Relaxed crystal structures

BiTa7O19 (P-6c2), relaxed in HSE06:
{"group": "P-6c2", "cell": {"a": 6.216, "c": 20.026}, "sites": [["Bi", "2c", "1/3", "2/3", 0], ["Ta", "2e", "2/3", "1/3", 0], ["Ta", "12l", 0.3599, 0.001, 0.1563], ["O", "12l", 0.7538, -0.0001, 0.1535], ["O", "12l", 0.4326, 0.0494, 0.057], ["O", "6k", 0.3762, 0.9611, 0.25], ["O", "4h", "1/3", "2/3", 0.1342], ["O", "4i", "2/3", "1/3", 0.1665]]}

Ti5O9(SO3) (P-1), relaxed in HSE06:
{"group": "P-1", "cell": {"a": 15.712, "b": 5.504, "c": 4.903, "alpha": 89.32, "beta": 90.99, "gamma": 84.99}, "sites": [["Ti", "2i", 0.0037, 0.1714, 0.261], ["Ti", "2i", 0.147, 0.6376, 0.2472], ["Ti", "2i", 0.1418, 0.3013, 0.7756], ["Ti", "2i", 0.2902, 0.0832, 0.2926], ["Ti", "2i", 0.2874, 0.7608, 0.7453], ["S", "2i", 0.4078, 0.2662, 0.78], ["O", "2i", 0.0662, 0.1068, 0.9269], ["O", "2i", 0.0658, 0.867, 0.4199], ["O", "2i", 0.0778, 0.3663, 0.4249], ["O", "2i", 0.0792, 0.6052, 0.9209], ["O", "2i", 0.2263, 0.835, 0.0936], ["O", "2i", 0.2207, 0.0727, 0.5977], ["O", "2i", 0.211, 0.5735, 0.5876], ["O", "2i", 0.2091, 0.3392, 0.0951], ["O", "2i", 0.3485, 0.8179, 0.4511], ["O", "2i", 0.3598, 0.0689, 0.9352], ["O", "2i", 0.3695, 0.5051, 0.9003], ["O", "2i", 0.372, 0.2737, 0.488]]}

Ti5O9(SO4) (P-1), relaxed in HSE06:
{"group": "P-1", "cell": {"a": 16.377, "b": 5.506, "c": 4.907, "alpha": 89.24, "beta": 89.36, "gamma": 85.54}, "sites": [["Ti", "2i", 0.0037, 0.1712, 0.2608], ["Ti", "2i", 0.1407, 0.641, 0.2333], ["Ti", "2i", 0.136, 0.3053, 0.7632], ["Ti", "2i", 0.2783, 0.0894, 0.2667], ["Ti", "2i", 0.275, 0.7688, 0.7191], ["S", "2i", 0.3869, 0.2799, 0.7439], ["O", "2i", 0.0634, 0.1089, 0.921], ["O", "2i", 0.063, 0.8687, 0.4138], ["O", "2i", 0.0746, 0.3685, 0.4178], ["O", "2i", 0.0758, 0.6078, 0.9137], ["O", "2i", 0.2169, 0.8417, 0.0733], ["O", "2i", 0.2115, 0.0786, 0.5783], ["O", "2i", 0.202, 0.5795, 0.5685], ["O", "2i", 0.2002, 0.3454, 0.0761], ["O", "2i", 0.3333, 0.8275, 0.4197], ["O", "2i", 0.3446, 0.0822, 0.9016], ["O", "2i", 0.3529, 0.5136, 0.8682], ["O", "2i", 0.3547, 0.2853, 0.4596], ["O", "2i", 0.4726, 0.2427, 0.7579]]}

BiNb3O9 (Pc), relaxed in HSE06:
{"group": "Pc", "cell": {"a": 12.411, "b": 4.928, "c": 5.619, "beta": 101.42}, "sites": [["Bi", "2a", 0.607, 0.278, 0.438], ["Nb", "2a", 0.1383, 0.2453, 0.2978], ["Nb", "2a", 0.3598, 0.2561, 0.7647], ["Nb", "2a", 0.8465, 0.2407, 0.1748], ["O", "2a", -0.0031, 0.1144, 0.2877], ["O", "2a", 0.1116, 0.4577, 1.0337], ["O", "2a", 0.2082, 0.0593, 0.6563], ["O", "2a", 0.2973, 0.4405, 0.4029], ["O", "2a", 0.4033, 0.042, 0.0304], ["O", "2a", 0.4965, 0.41, 0.744], ["O", "2a", 0.6854, 0.3959, 0.1409], ["O", "2a", 0.8733, 0.5333, 0.4438], ["O", "2a", 0.786, -0.0468, 0.969]]}

BiNbO4 (Pnna), no spin, relaxed in HSE06:
{"group": "Pnna", "cell": {"a": 5.708, "b": 11.724, "c": 5.015}, "sites": [["Bi", "4c", 0.25, 0, 0.2134], ["Nb", "4d", 0.6493, 0.25, 0.25], ["O", "8e", 0.0824, 0.0982, 0.9118], ["O", "8e", 0.1469, 0.696, 0.0037]]}

BiTa3O9 (Pc), relaxed in HSE06:
{"group": "Pc", "cell": {"a": 12.482, "b": 4.916, "c": 5.579, "beta": 101.34}, "sites": [["Bi", "2a", 0.607, 0.2755, 0.438], ["Ta", "2a", 0.1359, 0.2485, 0.3053], ["Ta", "2a", 0.3585, 0.2538, 0.7468], ["Ta", "2a", 0.8454, 0.243, 0.1876], ["O", "2a", 0.9943, 0.1105, 0.2825], ["O", "2a", 0.1091, 0.457, 0.0261], ["O", "2a", 0.2051, 0.0607, 0.6502], ["O", "2a", 0.2952, 0.4382, 0.3993], ["O", "2a", 0.4004, 0.0392, 0.026], ["O", "2a", 0.4953, 0.4139, 0.7436], ["O", "2a", 0.6834, 0.3931, 0.1368], ["O", "2a", 0.8714, 0.5327, 0.4389], ["O", "2a", 0.7841, 0.9549, 0.9616]]}
